Relaxed surfaces of Zr4N3 (P4/mmm)

Miller indices refer to the conventional cell with roughly a = 4.6 Å, c = 13.9 Å. A slab's termination, or an adsorbate's site, needn't be the most stable one. Unless it was free, the lattice is the bulk crystal's, which may come from another functional.

A (001) slab (9 N and 12 Zr atoms), relaxed in r2SCAN with the first 7 atoms held:
21
Lattice="4.5799 0 0 0 4.5799 0 0 0 26.5508" pbc="T T F"
N 0 0 12.131
Zr 2.29 0 12.131
Zr 0 2.29 12.131
Zr 0 0 14.332
N 2.29 0 14.439
N 0 2.29 14.439
Zr 2.29 2.29 14.538
N 2.29 2.29 7.455
Zr 2.29 0 7.639
Zr 0 2.29 7.639
N 2.29 0 9.804
N 0 2.29 9.804
Zr 2.29 2.29 9.774
Zr 0 0 9.947
Zr 2.29 0 16.729
Zr 0 2.29 16.729
N 2.29 2.29 16.758
Zr 2.29 2.29 18.905
Zr 0 0 19.045
N 2.29 0 19.139
N 0 2.29 19.139

A (201) slab (45 N and 60 Zr atoms, net moment 2.8 μB), relaxed in r2SCAN with the first 39 atoms held:
105
Lattice="4.5799 0 0 0 28.0549 0 0 0 26.2962" pbc="T T F"
N 0 13.28 11.266
Zr 2.29 13.28 11.266
Zr 0 27.307 11.266
N 2.29 27.307 11.266
Zr 2.29 1.535 11.643
N 2.29 15.538 11.639
Zr 0 15.563 11.643
N 2.29 3.802 12.018
Zr 0 3.908 12.036
Zr 2.29 17.732 12.002
N 0 17.829 12.018
N 0 6.079 12.395
Zr 2.29 6.079 12.395
Zr 0 20.107 12.395
Zr 0 8.25 12.755
N 2.29 8.356 12.772
N 0 22.384 12.772
Zr 2.29 22.481 12.788
Zr 2.29 10.623 13.147
Zr 0 24.65 13.147
N 2.29 24.676 13.151
Zr 0 12.906 13.525
N 2.29 12.906 13.525
N 0 26.933 13.525
Zr 2.29 26.933 13.525
N 2.29 1.136 13.899
Zr 0 1.162 13.903
Zr 2.29 15.189 13.903
Zr 2.29 3.331 14.262
N 0 3.428 14.278
N 2.29 17.455 14.278
Zr 0 17.562 14.295
Zr 0 5.705 14.655
N 0 19.733 14.655
Zr 2.29 19.733 14.655
N 0 7.983 15.031
Zr 2.29 8.08 15.047
Zr 0 21.904 15.014
N 2.29 22.01 15.031
N 2.29 4.831 7.607
Zr 0 4.836 7.656
N 0 6.937 7.823
Zr 2.29 6.986 7.931
Zr 0 21.193 7.882
N 2.29 9.23 8.175
N 0 23.229 8.216
Zr 0 9.054 8.388
Zr 2.29 23.291 8.436
N 2.29 25.478 8.549
Zr 0 25.462 8.675
Zr 2.29 11.397 8.757
N 2.29 13.673 8.909
N 0 27.7 8.887
Zr 0 13.639 9.122
Zr 2.29 27.643 9.128
Zr 0 1.799 9.287
N 2.29 1.836 9.335
Zr 2.29 15.893 9.48
Zr 2.29 4.01 9.662
N 0 4.17 9.671
N 2.29 18.143 9.685
Zr 0 18.248 9.893
N 0 20.444 10.023
Zr 2.29 20.431 10.005
Zr 0 6.517 10.179
Zr 2.29 8.796 10.548
Zr 0 22.645 10.529
N 2.29 22.769 10.542
N 0 8.759 10.565
Zr 0 11.014 10.906
N 2.29 11.017 10.912
Zr 2.29 25.045 10.924
Zr 0 10.258 15.371
N 2.29 10.276 15.375
Zr 2.29 24.272 15.389
N 0 12.549 15.736
Zr 2.29 12.562 15.731
Zr 0 26.545 15.785
N 2.29 26.515 15.759
Zr 2.29 0.696 16.113
N 2.29 14.839 16.247
Zr 0 14.887 16.248
Zr 2.29 17.062 16.402
N 2.29 3.026 16.63
Zr 0 3.239 16.625
N 0 17.142 16.635
Zr 0 19.376 16.833
N 0 5.406 16.987
Zr 2.29 5.427 17.004
Zr 0 7.55 17.155
Zr 2.29 21.758 17.193
N 2.29 7.636 17.389
N 0 21.598 17.387
Zr 2.29 9.921 17.534
Zr 0 23.882 17.648
N 2.29 23.852 17.763
Zr 0 12.136 17.855
Zr 2.29 26.095 17.897
N 2.29 12.052 18.116
N 0 26.058 18.149
Zr 2.29 14.085 18.349
Zr 0 0.189 18.43
N 2.29 0.285 18.5
N 0 2.347 18.646
Zr 2.29 2.389 18.638

A (101) slab (27 N and 36 Zr atoms, net moment 3.2 μB), relaxed in r2SCAN with the first 24 atoms held:
63
Lattice="4.5799 0 0 0 14.5774 0 0 0 28.0459" pbc="T T F"
N 0 6.602 11.848
Zr 2.29 13.897 11.85
Zr 2.29 6.696 11.879
N 2.29 1.5 12.572
Zr 0 1.602 12.605
Zr 0 8.783 12.57
N 2.29 8.808 12.578
N 0 3.691 13.297
Zr 2.29 3.691 13.297
N 0 10.98 13.297
Zr 2.29 10.98 13.297
Zr 0 5.781 13.988
N 2.29 5.883 14.022
Zr 0 13.177 14.024
N 2.29 13.153 14.016
Zr 2.29 0.687 14.715
N 0 0.781 14.746
Zr 2.29 8.064 14.744
Zr 0 2.972 15.471
Zr 0 10.261 15.471
N 2.29 10.261 15.471
N 0 5.163 16.196
Zr 2.29 5.257 16.227
Zr 2.29 12.458 16.198
N 0 8.34 7.648
Zr 2.29 8.288 7.678
N 2.29 10.336 8.157
Zr 0 10.414 8.205
N 2.29 3.137 8.326
Zr 0 3.104 8.386
N 0 12.508 8.845
Zr 2.29 5.195 8.895
N 0 5.117 8.952
Zr 2.29 12.436 9.086
Zr 0 7.242 9.589
N 2.29 7.398 9.607
Zr 0 14.559 9.584
N 2.29 14.569 9.631
Zr 2.29 2.062 10.285
N 0 2.256 10.321
Zr 2.29 9.563 10.461
Zr 0 11.673 11.126
N 2.29 11.747 11.135
Zr 0 4.449 11.177
N 2.29 0.086 16.902
Zr 0 0.198 16.921
Zr 0 7.367 16.875
N 2.29 7.368 16.9
N 0 9.545 17.609
Zr 2.29 9.568 17.608
N 0 2.284 17.784
Zr 2.29 2.319 17.764
Zr 0 4.449 18.231
Zr 0 11.756 18.434
N 2.29 4.497 18.453
N 2.29 11.719 18.471
Zr 2.29 13.898 18.927
Zr 2.29 6.684 18.972
N 0 13.916 19.093
Zr 0 8.811 19.644
Zr 0 1.236 19.773
N 2.29 8.706 19.888
Zr 2.29 10.697 20.427
